Relaxed surfaces of ZnGaAlO4 (Imma)

Miller indices refer to the conventional cell with roughly a = 5.8 Å, b = 5.9 Å, c = 8.3 Å. A slab's termination, or an adsorbate's site, needn't be the most stable one. Unless it was free, the lattice is the bulk crystal's, which may come from another functional.

A (001) slab with F added as an adsorbate (4 Al, 1 F, 4 Ga, 16 O and 4 Zn atoms, net moment 1 μB), relaxed in r2SCAN with the first 17 atoms held:
29
Lattice="5.7602 0 0 0 5.8349 0 0 0 22.3016" pbc="T T F"
O 0.438 3.021 5.42
O 2.263 5.72 5.757
Al 1.279 4.358 5.954
Zn 0.094 1.902 6.835
Ga 2.94 0.022 7.501
O 1.525 4.218 7.737
O 4.13 4.359 7.717
O 4.259 1.453 7.872
O 1.645 1.448 7.987
Ga 2.95 2.951 8.064
Zn 5.683 4.381 8.895
O 2.937 0.132 9.824
Al 1.497 1.311 9.886
Al 4.377 1.311 9.916
O 0.053 2.647 9.876
O 2.934 2.647 9.926
O 0.057 0.132 9.978
Zn 2.821 4.364 10.897
O 4.54 1.416 11.84
Ga 0.028 2.916 11.769
O 1.38 1.438 11.881
O 1.259 4.289 12.045
O 4.431 4.315 12.03
Ga 0.115 5.804 12.123
Zn 2.933 1.755 13.059
Al 3.98 4.49 13.794
O 5.514 5.462 14.037
F 2.867 5.767 13.968
O 3.59 2.938 14.308

A (001) slab (4 Al, 4 Ga, 16 O and 4 Zn atoms), relaxed in r2SCAN with the first 17 atoms held:
28
Lattice="5.7602 0 0 0 5.8349 0 0 0 22.3016" pbc="T T F"
O 0.438 3.021 5.42
O 2.263 5.72 5.757
Al 1.279 4.358 5.954
Zn 0.094 1.902 6.835
Ga 2.94 0.022 7.501
O 1.525 4.218 7.737
O 4.13 4.359 7.717
O 4.259 1.453 7.872
O 1.645 1.448 7.987
Ga 2.95 2.951 8.064
Zn 5.683 4.381 8.895
O 2.937 0.132 9.824
Al 1.497 1.311 9.886
Al 4.377 1.311 9.916
O 0.053 2.647 9.876
O 2.934 2.647 9.926
O 0.057 0.132 9.978
Zn 2.803 4.382 10.908
Ga 0.068 2.952 11.736
O 4.526 1.449 11.816
O 1.381 1.454 11.929
O 4.405 4.22 12.066
O 1.249 4.358 12.082
Ga 0.063 0.023 12.301
Zn 2.973 1.908 12.965
Al 4.167 4.359 13.85
O 5.157 5.715 14.047
O 3.328 3.02 14.383

A (001) slab (4 Al, 4 Ga, 16 O and 4 Zn atoms), relaxed in HSE06+D4 with the first 17 atoms held:
28
Lattice="5.7602 0 0 0 5.8349 0 0 0 22.3016" pbc="T T F"
O 0.438 3.021 5.42
O 2.263 5.72 5.757
Al 1.279 4.358 5.954
Zn 0.094 1.902 6.835
Ga 2.94 0.022 7.501
O 1.525 4.218 7.737
O 4.13 4.359 7.717
O 4.259 1.453 7.872
O 1.645 1.448 7.987
Ga 2.95 2.951 8.064
Zn 5.683 4.381 8.895
O 2.937 0.132 9.824
Al 1.497 1.311 9.886
Al 4.377 1.311 9.916
O 0.053 2.647 9.876
O 2.934 2.647 9.926
O 0.057 0.132 9.978
Zn 2.802 4.381 10.897
Ga 0.072 2.947 11.721
O 4.53 1.45 11.801
O 1.375 1.453 11.915
O 4.411 4.212 12.041
O 1.243 4.356 12.06
Ga 0.062 0.019 12.268
Zn 2.975 1.898 12.943
Al 4.161 4.36 13.813
O 5.14 5.718 14.004
O 3.303 3.042 14.343

A (001) slab with F added as an adsorbate (4 Al, 1 F, 4 Ga, 16 O and 4 Zn atoms, net moment 1 μB), relaxed in HSE06+D4 with the first 17 atoms held:
29
Lattice="5.7602 0 0 0 5.8349 0 0 0 22.3016" pbc="T T F"
O 0.438 3.021 5.42
O 2.263 5.72 5.757
Al 1.279 4.358 5.954
Zn 0.094 1.902 6.835
Ga 2.94 0.022 7.501
O 1.525 4.218 7.737
O 4.13 4.359 7.717
O 4.259 1.453 7.872
O 1.645 1.448 7.987
Ga 2.95 2.951 8.064
Zn 5.683 4.381 8.895
O 2.937 0.132 9.824
Al 1.497 1.311 9.886
Al 4.377 1.311 9.916
O 0.053 2.647 9.876
O 2.934 2.647 9.926
O 0.057 0.132 9.978
Zn 2.817 4.364 10.893
O 4.546 1.41 11.822
Ga 0.028 2.91 11.756
O 1.374 1.434 11.864
O 1.246 4.287 12.031
O 4.44 4.321 12.014
Ga 0.113 5.799 12.071
Zn 2.933 1.742 13.045
Al 3.973 4.461 13.768
O 5.505 5.491 14.031
F 2.88 5.748 13.954
O 3.617 2.918 14.275
